Relaxed structures: amorphous Sr53Si35Sc12 oxide

A learned potential made each cell by melting and quenching, and set its density. DFT then relaxed only the atoms.

A cell of the glass (O48Sc4Si12Sr18), relaxed in r2SCAN:
82
Lattice="10.8077 0 0 0 10.8077 0 0 0 10.8077" pbc="T T T"
O 10.58 3.861 0.039
O 7.538 4.91 0.038
Si 2.086 7.784 0.248
Si 9.99 2.342 0.311
Sr 6.345 2.554 0.452
Sr 9.781 6.14 0.559
Sr 5.698 6.379 0.641
Sr 2.087 4.204 0.663
O 4.487 0.903 0.94
Si 2.871 1.1 0.945
O 6.957 8.73 0.906
O 8.572 2.307 1.088
O 3.474 7.517 1.077
O 0.082 1.444 1.361
O 0.926 8.342 1.353
O 2.331 10.504 1.623
Sr 8.653 10.677 1.865
O 2.542 2.223 2.101
Sr 4.88 9.594 2.098
O 5.957 3.966 2.506
Si 1.401 9.453 2.477
O 1.42 5.18 2.88
O 6.893 1.001 2.993
O 9.533 5.578 2.967
O 0.146 10.228 3.134
O 5.643 6.573 3.157
Sc 0.873 1.577 3.261
Sr 4.553 2.051 3.504
Sr 8.173 3.051 3.474
Sr 3.152 6.656 3.468
Si 0.017 4.855 3.605
O 2.41 8.877 3.572
O 10.646 3.231 3.673
Si 5.797 5.038 3.715
O 8.316 9.709 4.342
O 4.912 10.512 4.295
Sr 8.052 7.183 4.412
O 4.495 4.548 4.591
O 7.101 4.967 4.689
Sc 6.779 0.148 4.837
O 2.464 1.89 4.931
O 10.414 7.863 5.109
O 0.14 5.29 5.24
Sc 10.065 9.863 5.233
O 0.231 0.839 5.294
O 7.289 1.844 5.734
Sr 3.384 9.523 5.677
O 2.123 6.897 5.783
Sr 2.484 4.239 5.859
Si 0.507 6.784 5.89
Si 1.49 1.403 6.189
Sr 6.303 3.786 6.609
O 7.449 7.867 6.896
O 2.197 0.26 7.122
O 1.067 2.683 7.066
O 4.682 8.033 7.074
O 6.176 10.226 7.104
O 9.806 9.776 7.241
O 0.124 6.772 7.469
Si 6.116 8.633 7.486
Sr 8.131 0.954 8.027
O 3.562 4.69 8.002
Sc 9.175 7.963 7.981
Sr 2.774 6.999 8.21
O 8.042 3.638 8.406
Sr 10.439 4.063 8.357
O 6.02 5.25 8.746
O 5.22 2.706 8.773
O 8.726 6.106 8.91
Sr 4.43 0.427 9.03
Si 4.681 4.216 9.063
Si 7.608 4.971 9.239
O 6.171 8.516 9.176
Sr 0.732 10.704 9.152
O 9.93 1.637 9.641
O 2.298 8.835 9.831
O 8.765 8.933 9.752
O 6.921 0.081 10.096
Si 7.226 9.295 10.203
O 2.396 1.385 10.258
O 1.439 6.409 10.469
O 4.345 4.451 10.616

A cell of the glass (O48Sc4Si12Sr18), relaxed in r2SCAN:
82
Lattice="10.8077 0 0 0 10.8077 0 0 0 10.8077" pbc="T T T"
O 5.233 7.489 0.181
Sr 3.23 1.287 0.251
Si 0.244 7.416 0.33
Sr 3.405 5.75 0.379
O 9.648 8.182 0.595
Sr 10.417 1.744 0.664
O 1.178 10.682 0.683
O 8.29 0.703 0.865
O 4.299 9.905 1.026
O 9.648 4.163 1.299
Si 5.352 8.669 1.294
O 6.895 9.267 1.394
Si 5.522 3.868 1.584
O 1.179 7.098 1.601
O 1.527 2.783 1.693
O 6.067 2.329 1.918
Sr 7.928 6.896 1.883
O 6.614 4.905 2.216
Sc 6.953 0.501 2.357
O 4.13 4.218 2.353
Sr 0.733 4.969 2.602
O 4.866 8.102 2.765
Sc 3.725 10.031 3.031
O 2.743 1.002 3.13
Si 1.528 2.05 3.131
O 10.789 1.504 3.364
Sr 8.295 3.704 3.437
O 9.555 6.02 3.66
O 5.43 10.783 3.683
O 8.235 1.19 3.824
Sr 5.048 5.823 4.075
Sr 0.562 8.009 4.143
O 1.694 3.195 4.304
Si 9.726 0.719 4.409
Sr 4.491 2.312 4.419
O 7.368 7.147 4.399
O 9.935 9.952 4.399
O 2.703 9.212 4.524
O 1.659 5.836 4.672
Si 8.74 6.515 5.014
O 6.463 3.77 5.108
Sr 5.807 8.858 5.296
Si 2.117 4.455 5.352
O 3.708 4.37 5.475
O 9.787 1.282 5.939
O 8.431 5.121 5.873
O 9.651 7.411 5.981
Si 2.445 9.608 6.109
O 2.144 0.387 6.368
Si 6.904 4.714 6.378
Sr 7.296 1.664 6.454
O 5.973 6.013 6.643
O 1.252 8.643 6.633
O 4.924 1.754 6.687
O 1.448 4.212 6.799
O 3.877 9.334 6.852
Sr 9.719 9.62 6.919
O 7.093 10.015 6.862
Sc 3.747 0.672 7.749
Sr 0.706 2.106 7.662
Sr 1.053 6.434 7.729
O 6.94 3.859 7.765
Sr 4.123 4.039 7.858
Si 6.773 10.197 8.452
O 2.958 2.191 8.834
O 7.749 0.605 8.933
O 3.249 6.15 8.905
O 5.251 10.501 8.903
Sr 6.563 6.442 9.08
O 2.246 10.431 9.144
Sr 3.712 8.533 9.161
O 7.386 8.858 9.213
O 10.314 10.371 9.48
O 9.982 3.422 9.622
Sr 7.357 2.781 9.959
O 1.104 8.3 10.035
Si 1 9.997 10.05
O 8.232 5.389 10.293
O 0.026 5.93 10.371
Si 9.665 4.714 10.558
Sc 8.543 9.86 10.591
O 5.299 4.023 10.775

A cell of the glass (O48Sc4Si12Sr18), relaxed in r2SCAN:
82
Lattice="10.8077 0 0 0 10.8077 0 0 0 10.8077" pbc="T T T"
Sr 10.158 7.442 0.158
O 4.343 6.646 0.349
O 8.103 0.086 0.352
O 6.339 4.741 0.42
O 2.202 5.129 0.377
Sr 10.306 1.007 0.498
O 4.282 1.871 0.628
O 6.88 7.301 0.599
Sr 6.645 2.142 0.824
O 9.34 5.136 1.05
O 0.225 9.624 1.628
O 9.108 2.571 1.925
O 0.635 3.766 2.019
Si 1.851 4.901 1.986
Sr 7.249 9.473 2.029
Si 9.792 4.017 2.116
Sr 2.98 8.125 2.243
Sr 2.802 1.7 2.529
Sr 7.354 5.811 2.467
O 1.366 6.327 2.52
O 9.393 7.873 2.792
O 3.018 4.197 2.853
O 6.106 0.878 2.988
Si 10.226 9.274 2.984
O 6.077 3.661 3.267
O 5.614 8.262 3.47
O 9.169 10.356 3.551
O 9.392 4.497 3.658
O 2.977 10.106 3.676
Si 5.934 2.182 3.929
Sr 9.506 1.748 4.327
O 3.74 6.549 4.282
O 0.557 9.071 4.27
O 1.062 0.961 4.357
Sc 4.404 4.521 4.362
Sr 10.704 6.433 4.382
O 4.383 2.218 4.504
Si 5.196 7.229 4.645
O 6.181 5.923 4.74
Si 1.694 10.304 4.668
Sr 5.081 10.258 5.011
O 7.029 2.105 5.142
Sr 7.902 4.51 5.794
O 5.05 8.005 6.06
O 2.107 10.148 6.229
O 4.006 4.474 6.367
Sr 2.954 1.953 6.552
O 0.689 5.568 6.602
O 9.158 6.802 6.578
Sr 9.754 9.489 6.595
Sr 2.792 6.853 6.692
O 9.115 2.147 6.893
O 5.053 0.657 7.102
Sc 7.071 1.603 7.147
O 7.673 10.472 7.114
Si 10.531 6.549 7.503
O 0.873 2.09 7.615
O 0.582 7.951 7.622
O 6.654 3.685 7.686
Sr 6.909 7.835 7.715
Si 10.176 1.805 8.108
Sc 4.851 4.413 8.191
O 10.078 0.234 8.632
Si 5.267 0.163 8.655
Sr 1.603 9.871 8.826
O 3.15 5.819 8.871
O 10.229 5.843 8.936
O 3.61 2.938 8.991
O 5.839 9.524 9.025
Sr 1.201 4.018 9.089
O 5.963 6.066 9.068
O 8.79 8.531 9.147
O 6.424 1.221 9.164
O 3.75 0.343 9.315
Sc 7.996 10.265 9.298
O 9.825 2.728 9.412
Sr 8.27 4.552 9.58
Si 3.363 1.77 10.138
Si 2.921 6.409 10.354
O 2.05 7.755 10.509
O 1.814 1.586 10.565
Si 5.901 6.228 10.704

A cell of the glass (O48Sc4Si12Sr18), relaxed in r2SCAN:
82
Lattice="10.8077 0 0 0 10.8077 0 0 0 10.8077" pbc="T T T"
Sr 0.82 5.427 0.161
Sr 2.304 2.007 0.252
O 8.347 2.303 0.284
Sr 8.026 6.679 0.282
O 5.704 10.661 0.332
Si 9.688 2.983 0.749
O 5.932 7.969 0.942
O 4.565 2.56 1.197
O 9.572 4.515 1.393
O 1.436 0.139 1.605
O 10.388 2.083 1.983
O 2.795 4.336 2.098
O 3.403 6.968 2.142
O 9.351 7.677 2.206
Si 4.25 3.52 2.441
Si 0.227 0.656 2.519
O 0.956 6.185 2.5
O 9.817 10.348 2.497
Sr 5.606 0.717 2.675
O 5.313 4.754 2.664
Si 2.502 5.831 2.832
Sr 2.124 8.948 2.915
Sc 9.74 5.787 2.983
O 7.67 5.69 3.204
Sr 5.886 7.679 3.234
Si 9.443 8.912 3.252
O 4.3 9.585 3.484
Si 6.58 4.606 3.736
O 4.056 2.67 3.801
O 7.03 3.064 3.852
O 7.957 9.074 3.905
O 0.661 1.05 4.029
Sr 9.301 2.569 4.237
O 10.646 8.631 4.329
O 2.715 5.679 4.407
O 10.216 4.942 4.689
Sr 1.955 3.271 4.806
O 6.007 0.29 5.03
O 6.101 5.142 5.201
Sc 4.399 9.839 5.436
Sc 7.498 9.978 5.65
O 8.943 0.621 5.666
Sr 0.897 6.815 5.759
O 2.813 8.546 5.913
Sr 5.81 2.424 6.094
Sr 4.264 6.432 6.112
Sr 0.379 10.464 6.103
O 5.788 8.543 6.171
Sr 8.402 5.294 6.528
O 1.727 1.864 6.734
O 9.027 2.975 6.681
O 3.888 0.347 6.917
O 2.454 4.697 6.958
Si 8.76 1.415 7.129
O 8.316 9.042 7.251
O 7.3 1.046 7.698
Si 2.95 1.403 7.677
O 10.657 5.948 7.85
O 0.433 8.607 7.869
O 10.019 0.963 8.038
O 3.939 2.74 7.975
O 6.724 3.806 8.035
Sc 6.699 8.379 8.026
Sr 0.233 3.312 8.098
O 6.952 6.414 8.2
Si 3.283 4.258 8.257
O 4.558 5.33 8.345
Sr 2.837 9.189 8.405
Si 6.184 5.092 8.773
Si 0.35 7.231 8.757
O 2.43 0.757 9.053
Sr 9.532 9.826 9.35
O 1.882 7.053 9.382
O 4.97 8.625 9.413
O 2.541 4.173 9.665
Sr 6.357 2.061 9.939
O 7.424 8.958 9.923
O 10.144 7.354 10.021
O 6.203 5.091 10.366
O 0.078 3.129 10.473
Si 5.965 9.167 10.646
Sr 4.182 6.475 10.712

A cell of the glass (O48Sc4Si12Sr18), relaxed in r2SCAN:
82
Lattice="10.8077 0 0 0 10.8077 0 0 0 10.8077" pbc="T T T"
O 4.504 8.159 0.043
Sr 2.596 6.505 0.199
Sc 7.435 9.709 0.225
Sc 3.017 1.185 0.667
O 8.326 5.806 0.968
Sr 10.3 1.295 1.41
O 7.18 2.843 1.731
O 7.745 8.298 1.725
O 6.741 0.09 1.93
Sr 4.89 4.125 2.082
O 0.222 9.863 2.085
Si 7.627 6.718 2.156
Sr 4.973 8.793 2.338
O 2.922 10.493 2.28
O 2.894 2.439 2.425
O 0.316 3.371 2.377
O 2.449 5.048 2.38
O 6.042 6.409 2.43
O 2.227 7.971 2.385
Si 7.071 1.503 2.647
Si 1.675 9.474 2.651
Si 1.838 3.613 2.822
Sr 8.945 3.995 3.155
O 8.497 1.325 3.436
O 8.394 6.411 3.602
Sr 8.706 9.527 3.566
O 5.858 1.923 3.742
Sr 1.782 6.532 4.318
O 6.431 8.927 4.287
O 1.536 9.554 4.346
Sr 3.531 0.864 4.467
O 1.824 3.649 4.531
O 4.905 4.338 4.518
Sr 5.973 6.463 4.863
Si 5.771 3.064 5.009
O 0.952 1.193 5.139
O 7.266 3.586 5.388
O 10.156 3.38 5.467
Si 0.85 2.807 5.603
O 9.985 10.047 5.63
Si 0.743 10.381 5.561
Si 6.063 9.351 5.817
O 4.456 9.711 5.771
O 3.554 6.848 5.886
Sr 8.609 1.51 6.042
O 4.828 2.28 6.058
O 6.886 10.632 6.382
Sr 9.024 5.289 6.53
Sr 3.448 4.421 6.745
O 6.592 8.024 6.692
O 1.656 9.999 6.836
O 0.419 6.299 6.863
Sc 3.187 8.508 6.928
O 1.535 2.984 7.024
Sr 8.505 9.373 7.768
O 10.05 0.945 8.134
Sr 5.358 1.196 8.16
Si 0.62 6.947 8.346
O 4.521 8.897 8.349
O 5.251 3.864 8.443
O 7.607 1.753 8.599
O 2.062 7.667 8.577
O 8.161 5.593 8.729
O 10.273 8.077 8.692
Sr 5.906 6.857 8.943
Sr 0.937 10.206 9.209
Si 9.006 1.357 9.304
Sr 0.757 3.38 9.284
O 2.843 4.562 9.301
O 0.284 5.911 9.608
Si 4.289 4.009 9.744
O 7.733 8.185 9.78
Si 4.469 9.442 9.871
Sc 9.096 6.714 9.993
O 5.821 10.345 10.068
O 3.231 10.459 10.073
O 9.453 2.605 10.24
Sr 7.316 3.781 10.197
O 8.937 0.027 10.302
O 4.269 2.578 10.56
O 1.324 1.441 10.702
O 4.974 5.145 10.697

A cell of the glass (O48Sc4Si12Sr18), relaxed in r2SCAN:
82
Lattice="10.8077 0 0 0 10.8077 0 0 0 10.8077" pbc="T T T"
Sr 7.966 7.563 0.209
O 3.672 0.199 0.291
Si 2.418 6.108 0.433
Si 9.27 0.274 0.47
O 0.942 5.393 0.522
O 5.366 8.416 0.52
Sr 7.485 3.571 0.603
O 6.37 5.678 0.571
O 3.529 5.151 1.179
O 2.533 7.548 1.24
O 8.209 10.142 1.302
O 10.426 0.918 1.362
Sc 4.957 6.672 1.38
Sr 3.653 2.731 1.552
O 9.827 6.911 1.685
O 5.942 1.73 1.772
O 9.809 4.141 1.751
Si 10.678 5.524 1.812
Sr 0.445 9.155 1.763
Sr 4.313 9.691 2.302
O 0.675 5.655 3.22
O 2.053 1.912 3.276
Si 6.274 1.532 3.358
O 4.769 7.181 3.357
O 7.183 8.182 3.378
Sr 10.282 2.393 3.463
O 2.244 9.964 3.53
Sc 8.003 10.024 3.501
O 7.899 1.454 3.645
O 9.814 9.328 3.676
O 5.871 10.786 3.799
Sr 2.246 7.286 4.126
O 5.442 2.668 4.171
Si 6.148 7.279 4.235
Si 2 0.613 4.271
Sr 9.341 6.726 4.252
O 6.906 5.95 4.694
O 0.53 0.553 5.047
Sr 3.336 3.611 5.302
O 9.435 3.698 5.438
O 3.052 0.98 5.472
O 5.638 8.1 5.623
Sc 10.357 9.527 5.633
O 0.362 7.755 5.65
Sr 7.013 3.747 5.761
O 3.572 6.256 6.035
O 8.313 9.467 6.006
Sr 4.993 10.625 6.148
O 1.159 3.89 6.433
Si 10.369 3.814 6.748
Si 4.414 7.488 6.658
O 3.449 8.738 6.971
Sr 1.443 1.41 7.232
O 6.189 1.609 7.32
Sc 7.226 8.306 7.423
O 4.319 3.437 7.491
O 9.965 5.248 7.524
Sr 1.318 6.546 7.585
O 10.632 10.258 7.677
Sr 8.429 0.732 7.827
O 10.157 2.597 7.828
O 7.307 4.779 7.877
O 5.351 7.242 7.96
Si 5.048 2.24 8.283
Si 8.608 5.476 8.505
O 6.822 9.764 8.545
O 3.872 1.004 8.575
O 8.393 7.112 8.559
Sr 5.142 5.127 9.121
Si 0.388 9.743 9.098
O 1.032 8.312 9.225
O 1.637 0.014 9.408
Sr 3.598 8.639 9.518
O 2.929 6.267 9.706
O 5.569 2.644 9.765
Si 2.872 0.966 9.936
O 8.973 4.899 9.957
O 8.513 1.351 10.332
O 2.291 2.402 10.289
Sr 10.707 3.157 10.347
O 10.047 9.941 10.281
Sr 6.207 0.179 10.592
